Relaxed point defects in Sb2Mg3 (Ia-3)

Each is one defect in a periodic cell, named by the atoms that it adds and removes. Nearby atoms may have rearranged, and its site needn't be the most stable one. Unless it was free, the lattice is the bulk crystal's, which may come from another functional.

One Sb vacancy (Mg48Sb31, charge +3), relaxed in r2SCAN:
79
Lattice="0 0 -13.3074 0 13.3074 0 13.3074 0 0" pbc="T T T"
Sb 3.317 3.594 -13.255
Sb 3.367 10.184 -13.209
Mg 4.901 1.742 -11.869
Mg 8.411 4.972 -11.854
Mg 1.756 8.284 -11.851
Mg 8.285 1.458 -11.557
Mg 1.444 4.902 -11.567
Mg 11.569 8.018 -11.579
Mg 8.115 8.411 -11.611
Mg 5.29 11.579 -11.57
Mg 4.987 5.242 -11.497
Mg 11.111 11.333 -11.489
Mg 11.487 2.207 -11.333
Mg 1.976 11.488 -11.113
Sb 6.66 3.339 -10.207
Sb 13.207 9.941 -10.184
Sb 3.593 0.056 -9.995
Sb 9.764 6.63 -9.982
Sb 3.104 6.661 -9.968
Sb 10.186 0.105 -9.943
Sb 6.68 9.982 -9.767
Sb 0.056 3.318 -9.716
Mg 1.742 1.443 -8.41
Mg 11.61 5.197 -8.409
Mg 4.967 8.119 -8.432
Mg 8.338 11.855 -8.414
Mg 5.242 1.811 -8.326
Mg 8.116 4.875 -8.343
Mg 1.459 8.413 -8.337
Mg 11.851 11.555 -8.285
Mg 1.811 4.988 -8.067
Mg 8.433 8.343 -8.118
Mg 4.899 11.611 -8.117
Mg 11.581 1.742 -8.019
Sb 0.001 0.002 -6.655
Sb 6.654 0.001 -6.655
Sb 3.342 3.105 -6.653
Sb 0.001 6.656 -6.654
Sb 6.655 6.655 -6.656
Sb 3.329 9.768 -6.678
Sb 9.969 10.207 -6.662
Sb 9.981 3.544 -6.631
Mg 1.73 11.571 -5.291
Mg 8.408 1.7 -5.196
Mg 4.876 4.968 -5.194
Mg 11.499 8.327 -5.242
Mg 1.459 1.758 -5.028
Mg 11.851 4.899 -4.972
Mg 5.193 8.433 -4.968
Mg 8.066 11.498 -4.988
Mg 4.972 1.461 -4.899
Mg 8.343 5.194 -4.877
Mg 1.698 8.119 -4.899
Mg 11.566 11.869 -4.903
Sb 13.253 9.998 -3.593
Sb 6.63 3.331 -3.544
Sb 3.126 13.209 -3.368
Sb 3.542 6.68 -3.33
Sb 10.207 6.652 -3.342
Sb 9.714 13.254 -3.319
Sb 0.103 3.369 -3.127
Sb 6.651 9.969 -3.105
Mg 11.33 1.824 -2.204
Mg 1.819 11.116 -1.976
Mg 2.199 1.979 -1.821
Mg 8.324 8.067 -1.811
Mg 5.026 11.85 -1.758
Mg 8.016 1.729 -1.743
Mg 5.195 4.901 -1.7
Mg 1.741 5.292 -1.73
Mg 11.869 8.41 -1.742
Mg 11.554 5.026 -1.46
Mg 4.897 8.338 -1.46
Mg 8.409 11.566 -1.443
Sb 9.939 3.127 -0.106
Sb 9.994 9.715 -0.056
Sb 6.654 0 -0.002
Sb 0.001 6.654 -0.001
Sb 6.653 6.656 -0.001

One Sb vacancy (Mg48Sb31, charge -3), relaxed in r2SCAN:
79
Lattice="0 0 -13.3074 0 13.3074 0 13.3074 0 0" pbc="T T T"
Sb 9.895 3.232 -13.304
Sb 10.05 9.864 -13.303
Mg 12.084 12.198 -13.058
Mg 12.014 1.826 -11.868
Mg 4.88 1.681 -11.843
Mg 8.392 5.002 -11.805
Mg 1.811 8.335 -11.793
Mg 1.664 11.951 -11.753
Mg 8.161 8.473 -11.655
Mg 1.475 4.873 -11.618
Mg 4.902 5.114 -11.592
Mg 5.172 11.504 -11.632
Mg 8.432 1.485 -11.532
Mg 11.669 8.268 -11.522
Sb 10.392 13.212 -10.259
Sb 6.656 3.306 -10.18
Sb 0.137 10.026 -10.228
Sb 9.797 6.713 -9.977
Sb 3.548 13.285 -9.982
Sb 3.155 6.593 -9.931
Sb 0.002 3.338 -9.768
Sb 6.692 10.008 -9.766
Mg 11.913 11.543 -8.471
Mg 8.457 11.934 -8.542
Mg 1.682 1.443 -8.439
Mg 5.159 1.749 -8.35
Mg 8.13 4.905 -8.381
Mg 11.623 5.187 -8.429
Mg 4.958 8.153 -8.42
Mg 1.496 8.448 -8.374
Mg 11.488 1.637 -8.266
Mg 1.753 4.913 -8.101
Mg 8.442 8.388 -8.105
Mg 4.904 11.617 -8.127
Sb 0.001 0.002 -6.655
Sb 6.655 0.001 -6.655
Sb 9.969 3.513 -6.704
Sb 0.001 6.656 -6.655
Sb 6.655 6.655 -6.656
Sb 10.014 10.263 -6.702
Sb 3.296 3.048 -6.612
Sb 3.34 9.798 -6.607
Mg 8.406 1.694 -5.183
Mg 4.867 4.923 -5.207
Mg 11.558 8.401 -5.21
Mg 8.154 11.562 -4.961
Mg 1.824 11.675 -5.045
Mg 11.813 4.863 -4.936
Mg 8.352 5.159 -4.893
Mg 1.687 8.126 -4.881
Mg 5.18 8.406 -4.931
Mg 11.628 11.867 -4.872
Mg 4.853 1.378 -4.77
Mg 1.397 1.771 -4.841
Sb 6.618 3.304 -3.546
Sb 0.002 9.974 -3.541
Sb 10.153 6.72 -3.383
Sb 9.764 0.026 -3.328
Sb 3.513 6.599 -3.336
Sb 2.918 0.103 -3.055
Sb 13.171 3.284 -3.082
Sb 6.655 10.005 -3.132
Mg 1.639 5.043 -1.791
Mg 4.875 11.826 -1.783
Mg 8.134 1.804 -1.682
Mg 5.15 4.839 -1.657
Mg 8.407 8.198 -1.719
Mg 11.835 8.438 -1.694
Mg 11.65 1.355 -1.554
Mg 11.496 4.976 -1.52
Mg 4.917 8.31 -1.508
Mg 8.43 11.63 -1.47
Mg 1.288 11.497 -1.441
Mg 1.222 1.116 -0.233
Sb 6.654 0.001 -0.002
Sb 3.26 3.448 -0.009
Sb 0 6.654 -0.002
Sb 6.654 6.656 -0.002
Sb 3.409 10.079 -0.013

One Sb vacancy (Mg48Sb31, charge -2, atomic moments summing to 0.3 μB), relaxed in r2SCAN:
79
Lattice="0 0 -13.3074 0 13.3074 0 13.3074 0 0" pbc="T T T"
Sb 10.03 3.108 -13.265
Sb 3.335 3.539 -13.285
Mg 11.88 11.927 -12.784
Mg 4.91 1.705 -11.835
Mg 12.216 1.714 -11.827
Mg 8.455 4.952 -11.837
Mg 1.797 8.379 -11.824
Mg 1.621 12.156 -11.75
Mg 1.487 4.909 -11.6
Mg 8.132 8.433 -11.626
Mg 5.128 11.517 -11.644
Mg 8.433 1.464 -11.524
Mg 4.946 5.168 -11.53
Mg 11.649 8.248 -11.535
Sb 0.088 10.118 -10.319
Sb 10.393 13.203 -10.253
Sb 6.684 3.318 -10.179
Sb 3.555 0.015 -9.977
Sb 9.803 6.693 -9.986
Sb 3.139 6.658 -9.94
Sb 0.031 3.35 -9.755
Sb 6.664 10.01 -9.785
Mg 8.442 11.899 -8.543
Mg 1.701 1.464 -8.41
Mg 8.15 4.899 -8.368
Mg 11.624 5.179 -8.421
Mg 4.949 8.167 -8.402
Mg 1.459 8.508 -8.403
Mg 11.892 11.531 -8.442
Mg 11.515 1.641 -8.275
Mg 5.177 1.777 -8.345
Mg 1.781 4.945 -8.103
Mg 8.423 8.375 -8.131
Mg 4.895 11.624 -8.131
Sb 0.001 0.001 -6.655
Sb 6.654 0.001 -6.655
Sb 9.997 3.492 -6.692
Sb 0.001 6.655 -6.655
Sb 6.654 6.655 -6.655
Sb 9.993 10.231 -6.706
Sb 3.317 3.081 -6.609
Sb 3.313 9.819 -6.62
Mg 8.415 1.687 -5.18
Mg 4.885 4.936 -5.18
Mg 11.529 8.368 -5.21
Mg 8.134 11.533 -4.966
Mg 1.796 11.671 -5.036
Mg 1.418 1.782 -4.871
Mg 11.849 4.804 -4.909
Mg 8.362 5.146 -4.91
Mg 1.686 8.131 -4.891
Mg 5.159 8.412 -4.943
Mg 11.608 11.846 -4.9
Mg 4.867 1.414 -4.769
Sb 13.28 9.96 -3.556
Sb 6.647 3.305 -3.529
Sb 10.17 6.656 -3.372
Sb 3.506 6.619 -3.324
Sb 9.754 13.296 -3.332
Sb 2.916 0.11 -3.059
Sb 6.625 9.993 -3.132
Sb 13.221 3.193 -2.994
Mg 1.659 5.063 -1.776
Mg 8.363 8.144 -1.781
Mg 4.877 11.849 -1.789
Mg 8.18 1.794 -1.668
Mg 5.178 4.878 -1.685
Mg 11.823 8.403 -1.71
Mg 11.69 1.154 -1.561
Mg 11.512 4.933 -1.49
Mg 4.856 8.359 -1.473
Mg 1.092 11.599 -1.484
Mg 8.399 11.605 -1.475
Mg 1.431 1.383 -0.524
Sb 6.654 0.002 -0.002
Sb 0 6.655 -0.001
Sb 6.655 6.655 -0.001
Sb 9.974 9.773 -0.025
Sb 3.28 10.205 -0.048

One interstitial Sb atom (Mg48Sb33, charge +1), relaxed in r2SCAN:
81
Lattice="0 0 -13.3074 0 13.3074 0 13.3074 0 0" pbc="T T T"
Sb 6.758 6.657 -13.293
Sb 13.198 6.653 -13.283
Sb 9.936 9.823 -13.292
Sb 3.668 3.928 -13.177
Mg 8.498 4.943 -11.807
Mg 1.692 8.32 -11.836
Mg 11.87 1.671 -11.682
Mg 1.218 4.653 -11.724
Mg 11.39 11.544 -11.656
Mg 8.284 1.49 -11.574
Mg 4.834 1.855 -11.625
Mg 8.151 8.44 -11.589
Mg 5.092 11.543 -11.62
Mg 1.624 11.827 -11.602
Mg 11.574 8.167 -11.484
Mg 5.145 5.439 -11.292
Sb 6.706 3.361 -10.103
Sb 13.296 9.998 -10.132
Sb 3.449 0.005 -9.993
Sb 10.062 0.012 -9.952
Sb 2.945 6.568 -10.003
Sb 9.769 6.663 -9.925
Sb 6.531 9.896 -9.814
Sb 13.19 3.219 -9.709
Mg 4.812 8.033 -8.454
Mg 8.299 11.708 -8.496
Mg 1.594 1.383 -8.368
Mg 5.156 1.761 -8.354
Mg 11.578 5.148 -8.37
Mg 8.161 4.89 -8.267
Mg 1.417 8.363 -8.329
Mg 11.762 11.541 -8.317
Mg 1.707 4.839 -8.151
Mg 4.83 11.579 -8.153
Mg 11.394 1.671 -8.081
Mg 8.318 8.32 -8.102
Sb 6.674 13.261 -6.758
Sb 3.265 3.029 -6.653
Sb 6.554 6.602 -6.657
Sb 3.296 9.742 -6.67
Sb 9.924 10.133 -6.659
Sb 13.17 0.01 -6.566
Sb 0.017 6.554 -6.6
Sb 9.971 3.536 -6.531
Mg 1.634 11.515 -5.3
Mg 8.374 1.638 -5.216
Mg 4.772 4.9 -5.215
Mg 11.498 8.283 -5.233
Mg 4.901 1.281 -5.043
Mg 5.165 8.433 -4.968
Mg 8.067 11.501 -4.992
Mg 1.452 1.699 -4.876
Mg 11.799 4.911 -4.867
Mg 1.701 8.089 -4.893
Mg 8.241 5.149 -4.841
Mg 11.519 11.756 -4.839
Sb 6.497 3.176 -3.568
Sb 13.267 9.903 -3.569
Sb 3.133 13.137 -3.455
Sb 10.117 6.638 -3.333
Sb 3.563 6.661 -3.321
Sb 9.681 13.267 -3.32
Sb 6.689 9.913 -3.12
Sb 0.095 3.332 -3.017
Mg 4.892 11.645 -1.853
Mg 11.54 1.439 -1.839
Mg 5.38 5.031 -1.801
Mg 1.479 11.464 -1.763
Mg 8.117 1.79 -1.724
Mg 1.732 5.342 -1.693
Mg 8.397 8.15 -1.719
Mg 11.771 8.434 -1.695
Mg 4.06 1.67 -1.543
Mg 11.484 4.949 -1.474
Mg 4.924 8.314 -1.424
Mg 8.312 11.631 -1.445
Sb 1.174 2.213 -0.488
Sb 6.372 0.138 -0.1
Sb 13.027 12.954 -0.125
Sb 9.969 3.072 -0.008
Sb 3.294 10.123 -0.005

One interstitial Sb atom (Mg48Sb33, charge -1), loosely relaxed in r2SCAN:
81
Lattice="0 0 -13.3074 0 13.3074 0 13.3074 0 0" pbc="T T T"
Sb 6.651 6.614 -13.266
Sb 9.97 9.737 -13.296
Sb 3.335 10.149 -13.291
Sb 6.636 13.284 -13.278
Mg 4.852 1.691 -11.823
Mg 8.447 4.91 -11.82
Mg 1.793 8.33 -11.771
Mg 11.499 11.56 -11.763
Mg 11.882 1.768 -11.678
Mg 1.39 4.849 -11.682
Mg 8.085 8.44 -11.606
Mg 5.208 11.471 -11.604
Mg 8.382 1.445 -11.533
Mg 4.907 5.139 -11.527
Mg 11.66 8.06 -11.539
Mg 1.649 11.825 -11.538
Sb 12.227 4.336 -10.254
Sb 1.037 2.293 -10.25
Sb 6.648 3.297 -10.192
Sb -0.001 9.943 -10.104
Sb 3.04 6.538 -9.956
Sb 9.695 6.728 -9.973
Sb 3.598 13.195 -9.977
Sb 10.255 0.058 -9.948
Sb 6.652 9.963 -9.751
Mg 4.899 8.057 -8.461
Mg 11.849 1.993 -8.447
Mg 1.457 4.601 -8.441
Mg 8.132 4.832 -8.352
Mg 8.399 11.858 -8.438
Mg 5.177 1.767 -8.339
Mg 1.429 8.267 -8.296
Mg 11.873 11.622 -8.302
Mg 8.364 8.381 -8.098
Mg 4.932 11.541 -8.101
Mg 1.925 1.043 -8.003
Mg 11.392 5.584 -7.994
Sb 10.01 3.463 -6.656
Sb 6.634 6.623 -6.676
Sb 3.293 9.751 -6.666
Sb 10.009 10.157 -6.657
Sb 6.662 13.283 -6.653
Sb 3.3 3.124 -6.637
Sb 13.133 0.13 -6.472
Sb 0.182 6.459 -6.446
Mg 8.42 1.682 -5.174
Mg 4.884 4.929 -5.182
Mg 11.598 8.262 -5.225
Mg 1.704 11.641 -5.227
Mg 5.186 8.416 -4.969
Mg 8.115 11.484 -4.959
Mg 4.933 1.462 -4.895
Mg 8.375 5.143 -4.921
Mg 1.497 1.81 -4.844
Mg 11.804 4.765 -4.846
Mg 1.755 8.144 -4.815
Mg 11.547 11.786 -4.818
Sb 6.654 3.313 -3.568
Sb 13.296 9.96 -3.592
Sb 3.588 6.643 -3.318
Sb 10.175 6.638 -3.338
Sb 3.131 13.26 -3.329
Sb 9.705 13.259 -3.306
Sb 6.657 9.941 -3.097
Sb 13.301 3.288 -3.005
Mg 11.565 1.409 -1.781
Mg 1.732 5.176 -1.802
Mg 11.804 8.46 -1.759
Mg 4.956 11.805 -1.75
Mg 8.047 1.726 -1.725
Mg 5.229 4.865 -1.717
Mg 8.346 8.071 -1.745
Mg 1.497 11.436 -1.748
Mg 1.753 1.592 -1.391
Mg 11.538 4.985 -1.404
Mg 4.9 8.319 -1.436
Mg 8.404 11.572 -1.431
Sb 9.909 3.07 -0.094
Sb 3.361 3.52 -0.077
Sb 0.072 6.785 -0.15
Sb 13.223 13.103 -0.132

One interstitial Sb atom (Mg48Sb33, charge -3), loosely relaxed in r2SCAN:
81
Lattice="0 0 -13.3074 0 13.3074 0 13.3074 0 0" pbc="T T T"
Sb 6.631 0.027 -13.259
Sb 10.039 3.101 -13.255
Sb 0.052 6.63 -13.285
Sb 6.65 6.757 -13.258
Sb 3.357 10.252 -13.267
Mg 8.369 4.915 -11.869
Mg 4.576 1.585 -11.792
Mg 1.804 8.376 -11.843
Mg 11.464 11.556 -11.774
Mg 12.208 1.676 -11.7
Mg 1.518 4.575 -11.725
Mg 4.89 5.106 -11.675
Mg 8.168 8.438 -11.579
Mg 1.614 12.207 -11.632
Mg 8.376 1.47 -11.507
Sb 1.76 1.76 -11.55
Mg 11.661 8.097 -11.49
Mg 5.204 11.549 -11.502
Sb 6.574 3.284 -10.233
Sb 0.057 10.041 -10.213
Sb 10.251 0.044 -9.954
Sb 3.078 6.575 -10.029
Sb 9.714 6.643 -10.012
Sb 12.874 3.697 -9.666
Sb 6.71 9.938 -9.746
Sb 3.648 12.874 -9.611
Mg 1.587 1.519 -8.735
Mg 4.936 8.051 -8.483
Mg 8.42 11.839 -8.451
Mg 5.105 1.64 -8.42
Mg 8.052 4.827 -8.374
Mg 1.442 8.37 -8.398
Mg 11.873 11.559 -8.345
Mg 1.637 4.892 -8.206
Mg 11.427 5.431 -8.195
Mg 11.55 1.808 -8.107
Mg 8.439 8.335 -8.139
Mg 5.118 11.427 -7.88
Sb 0.029 0.05 -6.682
Sb 6.759 0.057 -6.664
Sb 3.283 3.079 -6.736
Sb 6.657 6.656 -6.653
Sb 3.3 9.714 -6.67
Sb 9.94 3.567 -6.6
Sb 0.054 6.652 -6.554
Sb 10.003 10.183 -6.644
Mg 4.827 4.937 -5.258
Mg 11.56 8.349 -5.172
Mg 1.822 11.659 -5.213
Mg 8.44 1.733 -5.142
Mg 5.172 8.44 -4.975
Mg 8.138 11.563 -4.964
Mg 4.915 1.441 -4.943
Mg 1.468 1.804 -4.936
Mg 11.841 4.864 -4.891
Mg 8.336 5.171 -4.871
Mg 1.732 8.17 -4.873
Mg 11.623 11.901 -4.89
Sb 6.643 3.298 -3.596
Sb 13.306 9.988 -3.591
Sb 3.565 6.712 -3.373
Sb 9.719 0 -3.324
Sb 3.099 0.056 -3.272
Sb 10.183 6.667 -3.307
Sb 0.044 3.358 -3.061
Sb 6.668 10.005 -3.129
Mg 5.429 5.116 -1.884
Mg 11.556 1.538 -1.847
Mg 1.81 5.203 -1.762
Mg 8.348 8.14 -1.751
Mg 1.538 11.464 -1.756
Mg 4.967 11.875 -1.752
Mg 11.901 8.421 -1.688
Mg 8.098 1.821 -1.65
Mg 4.862 8.421 -1.471
Mg 11.559 4.968 -1.438
Mg 8.423 11.623 -1.41
Mg 1.676 1.612 -1.103
Sb 12.862 12.86 -0.45
Sb 3.698 3.643 -0.437
Sb 9.988 9.717 -0.004

One interstitial Sb atom (Mg48Sb33, charge +2, atomic moments summing to 0.4 μB), relaxed in r2SCAN:
81
Lattice="0 0 -13.3074 0 13.3074 0 13.3074 0 0" pbc="T T T"
Sb 9.932 9.809 -13.286
Sb 6.638 6.648 -13.248
Mg 8.431 4.927 -11.826
Mg 1.707 8.338 -11.812
Mg 4.848 1.736 -11.671
Mg 8.302 1.483 -11.556
Mg 11.761 1.686 -11.585
Mg 1.221 4.828 -11.619
Mg 8.133 8.416 -11.579
Mg 5.087 11.513 -11.62
Mg 11.372 11.551 -11.629
Mg 1.628 11.803 -11.559
Mg 11.574 8.14 -11.503
Mg 5.004 5.288 -11.36
Sb 6.655 3.324 -10.137
Sb 13.272 9.977 -10.134
Sb 2.956 6.568 -9.978
Sb 9.758 6.628 -9.966
Sb 3.457 13.282 -9.99
Sb 10.065 0.022 -9.894
Sb 6.549 9.9 -9.812
Sb 13.206 3.237 -9.71
Mg 4.839 8.047 -8.455
Mg 8.298 11.694 -8.472
Mg 1.61 1.387 -8.389
Mg 5.162 1.724 -8.36
Mg 11.571 5.162 -8.371
Mg 8.125 4.871 -8.311
Mg 1.377 8.361 -8.306
Mg 11.793 11.538 -8.292
Mg 4.83 11.556 -8.163
Mg 1.701 4.84 -8.111
Mg 8.347 8.299 -8.122
Mg 11.444 1.68 -8.032
Sb 3.279 3.016 -6.663
Sb 6.565 6.593 -6.666
Sb 3.279 9.742 -6.681
Sb 9.938 10.116 -6.663
Sb 6.654 13.224 -6.735
Sb 13.234 0.005 -6.565
Sb 9.941 3.541 -6.552
Sb 0.004 6.541 -6.567
Mg 8.385 1.604 -5.258
Mg 4.764 4.903 -5.247
Mg 11.509 8.303 -5.202
Mg 1.745 11.578 -5.226
Mg 4.863 1.237 -5.065
Mg 5.171 8.441 -5
Mg 8.068 11.455 -4.995
Mg 1.458 1.736 -4.869
Mg 11.733 4.926 -4.857
Mg 8.271 5.195 -4.862
Mg 1.692 8.117 -4.892
Mg 11.553 11.758 -4.875
Sb 6.522 3.167 -3.575
Sb 13.293 9.949 -3.557
Sb 3.562 6.667 -3.357
Sb 9.696 13.245 -3.365
Sb 10.104 6.667 -3.301
Sb 3.093 13.28 -3.293
Sb 6.661 9.9 -3.115
Sb 0.04 3.335 -3.024
Mg 11.506 1.412 -1.858
Mg 4.716 1.706 -1.753
Mg 5.344 5.057 -1.839
Mg 1.7 5.368 -1.787
Mg 4.877 11.645 -1.847
Mg 8.19 1.761 -1.745
Mg 8.335 8.118 -1.693
Mg 11.778 8.481 -1.702
Mg 1.465 11.502 -1.724
Mg 8.356 11.589 -1.496
Mg 11.473 4.983 -1.443
Mg 4.874 8.327 -1.437
Sb 0.905 2.464 -0.357
Sb 6.499 0.06 -0.087
Sb 13.08 13.064 -0.07
Sb 9.961 3.083 -0.006
Sb 3.562 3.671 -0.025
Sb 13.245 6.698 -0.02
Sb 3.275 10.135 -0.002

One interstitial Sb atom (Mg48Sb33, charge -2, atomic moments summing to 0.4 μB), loosely relaxed in r2SCAN:
81
Lattice="0 0 -13.3074 0 13.3074 0 13.3074 0 0" pbc="T T T"
Sb 6.66 0.011 -13.275
Sb 0.022 6.636 -13.27
Sb 6.638 6.717 -13.288
Sb 3.355 10.238 -13.282
Sb 10.067 3.092 -13.24
Mg 4.782 1.663 -11.873
Mg 8.388 4.915 -11.889
Mg 1.797 8.362 -11.846
Mg 11.461 11.549 -11.795
Mg 12.263 1.646 -11.678
Mg 1.524 4.606 -11.684
Mg 1.617 12.056 -11.656
Mg 4.905 5.117 -11.638
Mg 8.116 8.442 -11.592
Mg 8.406 1.465 -11.514
Mg 11.627 8.108 -11.505
Mg 5.192 11.563 -11.523
Sb 2.063 1.585 -11.362
Sb 6.597 3.278 -10.229
Sb 0.034 10.023 -10.216
Sb 10.269 0.036 -9.969
Sb 3.091 6.586 -10.023
Sb 9.69 6.659 -10.022
Sb 12.942 3.643 -9.709
Sb 6.679 9.966 -9.741
Sb 3.61 12.816 -9.584
Mg 1.577 1.554 -8.579
Mg 4.93 8.067 -8.47
Mg 8.424 11.849 -8.463
Mg 5.091 1.622 -8.444
Mg 8.055 4.856 -8.376
Mg 1.444 8.374 -8.406
Mg 11.436 5.403 -8.272
Mg 11.879 11.559 -8.341
Mg 1.678 4.904 -8.194
Mg 11.527 1.792 -8.116
Mg 8.426 8.357 -8.143
Mg 5.139 11.415 -7.801
Sb 6.764 0.073 -6.674
Sb 3.305 3.083 -6.726
Sb 6.656 6.669 -6.653
Sb 3.276 9.726 -6.664
Sb 9.995 10.194 -6.653
Sb 13.305 0.065 -6.65
Sb 9.939 3.577 -6.623
Sb 0.033 6.647 -6.598
Mg 4.837 4.954 -5.258
Mg 11.541 8.346 -5.192
Mg 1.801 11.667 -5.205
Mg 8.43 1.755 -5.141
Mg 5.16 8.452 -4.981
Mg 8.128 11.564 -4.972
Mg 4.933 1.448 -4.929
Mg 1.48 1.812 -4.922
Mg 11.843 4.859 -4.912
Mg 8.333 5.187 -4.87
Mg 1.691 8.169 -4.885
Mg 11.593 11.904 -4.884
Sb 6.631 3.321 -3.568
Sb 13.278 9.998 -3.591
Sb 3.541 6.722 -3.395
Sb 9.704 0.018 -3.333
Sb 3.111 0.054 -3.272
Sb 10.189 6.662 -3.318
Sb 0.039 3.362 -3.069
Sb 6.665 9.999 -3.135
Mg 11.544 1.547 -1.867
Mg 5.314 5.089 -1.872
Mg 1.734 5.277 -1.805
Mg 8.344 8.121 -1.772
Mg 1.536 11.458 -1.773
Mg 4.971 11.867 -1.762
Mg 11.88 8.422 -1.686
Mg 8.118 1.841 -1.646
Mg 4.863 8.407 -1.489
Mg 11.548 4.966 -1.444
Mg 8.434 11.615 -1.444
Mg 1.701 1.587 -1.128
Sb 3.521 3.69 -0.357
Sb 12.914 12.939 -0.412
Sb 9.96 9.724 -0.008

Sb in place of one Mg atom (Mg47Sb33, charge +3), relaxed in r2SCAN:
80
Lattice="0 0 -13.3074 0 13.3074 0 13.3074 0 0" pbc="T T T"
Sb 13.296 0.01 -13.278
Sb 3.381 3.574 -13.284
Sb 6.658 6.666 -13.285
Mg 4.923 1.709 -11.863
Mg 1.789 8.356 -11.87
Mg 11.519 11.604 -11.863
Mg 8.409 4.956 -11.821
Mg 5.22 11.501 -11.657
Mg 11.823 1.786 -11.607
Mg 1.474 4.875 -11.619
Mg 8.137 8.428 -11.602
Mg 8.313 1.504 -11.514
Mg 4.963 5.228 -11.497
Mg 11.606 8.096 -11.542
Mg 1.71 11.846 -11.542
Sb 0.018 9.988 -10.192
Sb 6.619 3.341 -10.148
Sb 9.78 6.642 -9.985
Sb 3.082 6.662 -9.99
Sb 3.59 13.281 -10.032
Sb 10.157 13.3 -9.995
Sb 13.279 3.349 -9.786
Sb 6.632 9.962 -9.784
Mg 1.737 1.49 -8.641
Mg 11.594 11.371 -8.506
Mg 5.248 1.626 -8.41
Mg 11.603 5.21 -8.4
Mg 4.953 8.086 -8.45
Mg 8.292 11.832 -8.446
Mg 8.182 4.839 -8.348
Mg 1.461 8.421 -8.333
Mg 11.524 1.694 -8.17
Mg 1.694 4.996 -8.163
Mg 8.39 8.314 -8.155
Mg 4.868 11.565 -8.126
Sb 6.632 6.58 -6.692
Sb 3.359 9.72 -6.657
Sb 0.131 13.264 -6.748
Sb 3.283 3.141 -6.643
Sb 10.054 3.514 -6.623
Sb 0.004 6.642 -6.62
Sb 9.916 10.17 -6.647
Sb 6.644 13.286 -6.638
Mg 8.449 1.7 -5.212
Mg 11.542 8.366 -5.227
Mg 1.842 11.496 -5.182
Mg 4.924 4.964 -5.107
Sb 1.399 1.801 -4.964
Mg 5.239 8.401 -4.968
Mg 5.068 1.461 -4.859
Mg 11.801 4.951 -4.906
Mg 8.368 5.18 -4.907
Mg 1.733 8.09 -4.879
Mg 8.117 11.546 -4.934
Mg 11.604 11.797 -4.935
Sb 0.008 9.981 -3.591
Sb 6.695 3.329 -3.53
Sb 3.036 0.11 -3.361
Sb 10.151 6.724 -3.356
Sb 9.818 13.306 -3.378
Sb 3.579 6.665 -3.319
Sb 6.648 9.997 -3.12
Sb 0.004 3.372 -3.038
Mg 11.585 1.421 -1.743
Mg 8.154 1.75 -1.734
Mg 5.241 4.895 -1.687
Mg 1.813 5.228 -1.745
Mg 8.332 8.142 -1.743
Mg 11.854 8.467 -1.727
Mg 1.344 11.547 -1.711
Mg 5.043 11.788 -1.698
Mg 4.893 8.353 -1.457
Mg 8.493 11.598 -1.5
Mg 1.786 1.726 -1.268
Mg 11.25 5.169 -1.31
Sb 0.01 6.636 -0.054
Sb 3.291 10.242 -0.078
Sb 9.967 3.098 -0.002
Sb 10.003 9.756 -0.002
Sb 6.696 13.302 -0.026

Mg in place of one Sb atom (Mg49Sb31, charge +1), relaxed in r2SCAN:
80
Lattice="0 0 -13.3074 0 13.3074 0 13.3074 0 0" pbc="T T T"
Sb 0.056 0.041 -13.303
Sb 9.944 3.062 -13.254
Sb 3.291 3.553 -13.292
Sb 13.243 6.572 -13.291
Sb 6.66 6.675 -13.269
Sb 9.991 9.756 -13.293
Sb 6.643 13.144 -13.25
Mg 5.056 1.794 -12.122
Mg 1.75 8.272 -11.894
Mg 11.573 11.619 -11.889
Mg 8.399 4.935 -11.831
Mg 4.891 11.304 -11.814
Mg 1.779 11.635 -11.827
Mg 11.888 1.794 -11.584
Mg 1.454 4.885 -11.568
Mg 8.085 8.494 -11.579
Mg 8.343 1.39 -11.489
Mg 4.95 5.188 -11.516
Mg 11.59 8.094 -11.524
Sb 0.034 9.975 -10.269
Sb 6.57 3.236 -10.186
Sb 10.269 0.004 -9.998
Sb 3.118 6.661 -9.983
Sb 9.705 6.664 -9.973
Mg 3.393 13.086 -9.902
Sb 6.534 10.127 -9.766
Sb 0.062 3.318 -9.711
Mg 8.374 11.93 -8.482
Mg 8.083 4.842 -8.367
Mg 11.609 5.222 -8.423
Mg 4.939 8.146 -8.444
Mg 1.46 8.45 -8.407
Mg 11.884 11.521 -8.403
Mg 4.979 1.808 -8.253
Mg 1.807 1.661 -8.183
Mg 11.554 1.703 -8.103
Mg 1.784 5.028 -8.071
Mg 8.384 8.399 -8.125
Mg 5.169 11.553 -7.655
Sb 6.795 0.212 -6.665
Sb 9.995 3.564 -6.667
Sb 6.653 6.663 -6.686
Sb 13.284 6.735 -6.678
Sb 3.293 9.793 -6.669
Sb 9.953 10.254 -6.709
Sb 0.057 13.296 -6.693
Sb 3.3 3.275 -6.457
Mg 11.472 8.397 -5.223
Mg 1.771 11.62 -5.154
Mg 8.532 1.79 -5.056
Mg 4.977 4.999 -5.11
Mg 11.873 4.913 -4.976
Mg 5.158 8.406 -4.976
Mg 8.124 11.606 -4.977
Mg 1.454 1.766 -4.895
Mg 8.389 5.235 -4.895
Mg 1.663 8.14 -4.855
Mg 11.592 11.862 -4.929
Mg 5.013 1.56 -4.831
Sb 13.243 9.997 -3.572
Sb 6.723 3.38 -3.455
Sb 3.513 6.624 -3.352
Sb 3.173 0.017 -3.342
Sb 10.223 6.665 -3.335
Sb 9.783 13.282 -3.281
Sb 6.712 9.937 -3.185
Sb 13.251 3.314 -3.11
Mg 1.643 5.188 -1.799
Mg 8.394 8.092 -1.76
Mg 1.402 11.601 -1.814
Mg 4.952 11.736 -1.836
Mg 11.598 1.449 -1.732
Mg 5.171 4.909 -1.666
Mg 11.867 8.415 -1.685
Mg 8.085 1.698 -1.637
Mg 4.964 8.272 -1.584
Mg 1.785 1.716 -1.504
Mg 11.46 4.908 -1.461
Mg 8.443 11.532 -1.496
Sb 3.189 9.959 -0.331
